Relaxed structures from a DFT study of the aqueous cleavage of the B-O bond of [B(OH)3-OSiH3]⁻ (a cluster model of borosilicate glass) by water (helped by H3PO4); 3 further explicit waters

They can include metastable forms and fragments. Learned potentials proposed many of the starting structures.

The reactants' complex (1 B, 17 H, 12 O, 1 P and 1 Si atoms, charge -1, singlet), relaxed in B3LYP-D4 in a continuum of water:
32
pbc="F F F"
O -2.001 1.235 1.397
B -0.998 1.433 0.375
O -1.231 0.389 -0.757
O 0.33 1.156 0.926
O -1.095 2.72 -0.283
Si 0.089 3.835 -0.488
O -1.925 -1.393 2.23
O 1.286 -3.08 1.288
P 0.928 -2.276 -0.042
O -0.567 -2 -0.083
O 1.7 -0.886 0.068
O 1.508 -3.047 -1.191
O 0.244 0.737 -2.868
O 1.332 -1.666 -3.509
O 0.422 -1.869 3.481
H -2.865 1.571 1.119
H -0.661 0.562 -1.582
H 0.356 1.284 1.885
H 0.639 4.314 0.807
H -0.515 4.986 -1.203
H 1.214 3.306 -1.305
H -2.035 -0.433 2.028
H -1.502 -1.733 1.407
H 0.99 -2.625 2.136
H -1.016 -0.57 -0.477
H 1.163 -0.113 0.439
H 0.652 -0.14 -3.104
H 0.992 1.32 -2.665
H 0.748 -2.162 -4.102
H 1.391 -2.216 -2.682
H -0.473 -1.602 3.136
H 0.9 -1.037 3.621

The products' complex (1 B, 17 H, 12 O, 1 P and 1 Si atoms, charge -1, singlet), relaxed in B3LYP-D4 in a continuum of water:
32
pbc="F F F"
O -2.902 -1.306 0.803
B -1.717 -1.374 0.006
O -1.38 -0.102 -0.612
O -1.763 -2.431 -0.989
O -0.55 1.733 1.03
Si -0.965 3.325 0.845
O -0.389 -0.111 3.036
O 1.717 -1.678 -0.303
P 1.634 -1.771 -1.821
O 0.559 -2.878 -2.224
O 0.904 -0.44 -2.361
O 2.908 -2.038 -2.548
O 2.181 1.794 -1.775
O -0.521 -1.784 0.992
O 2.132 0.844 0.76
H -2.907 -0.53 1.381
H -0.655 -0.175 -1.264
H -2.071 -3.265 -0.604
H -0.235 4.077 1.891
H -2.427 3.517 1.017
H -0.572 3.82 -0.499
H 1.419 0.411 -2.197
H -1.181 -0.147 3.594
H 2.005 -0.079 0.433
H -0.331 -2.759 -1.773
H -0.497 0.694 2.477
H 3.08 1.839 -2.134
H 2.288 1.557 -0.815
H -0.464 -1.191 1.803
H 0.383 -1.756 0.522
H 1.225 1.162 0.952
H -0.908 1.044 0.375

An intermediate (1 B, 17 H, 12 O, 1 P and 1 Si atoms, charge -1, singlet), relaxed in B3LYP-D4 in a continuum of water:
32
pbc="F F F"
O -0.625 4.468 -0.888
B -0.619 3.235 -0.267
O -1.62 2.342 -0.566
O 0.407 3.008 0.604
O -2.074 -1.304 -1.818
Si -1.393 -2.778 -2.137
O 2.781 0 3.142
O -0.466 -1.72 2.106
P -0.187 -0.526 1.108
O -1.506 -0.141 0.471
O 0.528 0.619 1.79
O 0.768 -1.195 0.023
O -1.026 0.998 -3.019
O 1.42 0.499 -1.878
O 1.638 -2.441 3.495
H -1.372 4.575 -1.495
H -1.447 0.151 -2.749
H 0.419 2.114 1.039
H -2.25 -3.435 -3.154
H -1.34 -3.614 -0.912
H -0.023 -2.639 -2.691
H 1.997 0.293 2.607
H 3.526 -0.003 2.522
H 0.327 -2.019 2.66
H -1.565 1.457 -0.118
H -1.877 -0.881 -0.928
H 0.568 0.708 -2.342
H -1.317 1.617 -2.32
H 1.044 -0.553 -0.708
H 1.684 1.332 -1.456
H 1.44 -2.568 4.435
H 2.16 -1.598 3.447
